Relaxed surfaces of InThPo (P4/nmm)

Miller indices refer to the conventional cell with roughly a = 4.5 Å, c = 9.2 Å. A slab's termination, or an adsorbate's site, needn't be the most stable one. Unless it was free, the lattice is the bulk crystal's, which may come from another functional.

A (001) slab (2 In, 2 Po and 2 Th atoms), relaxed in RPBE:
6
Lattice="4.4748 0 0 0 4.4748 0 0 0 22.7606" pbc="T T F"
Po 1.119 1.119 7.621
Th 3.356 3.356 8.755
In 3.356 1.119 11.38
In 1.119 3.356 11.38
Th 1.119 1.119 14.006
Po 3.356 3.356 15.14

A (001) slab with C added as an adsorbate (1 C, 4 In, 4 Po and 4 Th atoms), relaxed in RPBE with the first 8 atoms held:
13
Lattice="4.4748 4.4748 0 -4.4748 4.4748 0 0 0 22.7606" pbc="T T F"
Po 1.119 1.119 6.371
Po 1.119 5.594 6.371
Th -1.119 3.356 7.505
Th 3.356 3.356 7.505
In -1.119 1.119 10.13
In -3.356 3.356 10.13
In 1.119 3.356 10.13
In -1.119 5.594 10.13
C 1.119 7.828 12.246
Th -3.356 5.419 13.11
Th 1.119 5.762 13.111
Po -0.964 3.354 14.402
Po 3.201 3.354 14.402

A (001) slab (4 In, 4 Po and 4 Th atoms), relaxed in RPBE with the first 8 atoms held:
12
Lattice="4.4748 4.4748 0 -4.4748 4.4748 0 0 0 22.7606" pbc="T T F"
Po 1.119 1.119 6.371
Po 1.119 5.594 6.371
Th -1.119 3.356 7.505
Th 3.356 3.356 7.505
In -1.119 1.119 10.13
In -3.356 3.356 10.13
In 1.119 3.356 10.13
In -1.119 5.594 10.13
Th 1.119 1.119 12.751
Th 1.119 5.594 12.751
Po -1.119 3.356 13.87
Po 3.356 3.356 13.87

A (001) slab with CO added as an adsorbate (1 C, 4 In, 1 O, 4 Po and 4 Th atoms), relaxed in RPBE with the first 8 atoms held:
14
Lattice="4.4748 4.4748 0 -4.4748 4.4748 0 0 0 22.7606" pbc="T T F"
Po 1.119 1.119 6.371
Po 1.119 5.594 6.371
Th -1.119 3.356 7.505
Th 3.356 3.356 7.505
In -1.119 1.119 10.13
In -3.356 3.356 10.13
In 1.119 3.356 10.13
In -1.119 5.594 10.13
Th 1.12 1.121 12.745
Th 1.121 5.597 12.782
Po -1.115 3.359 13.865
Po 3.356 3.358 13.865
C 1.138 5.62 15.437
O 1.146 5.628 16.586
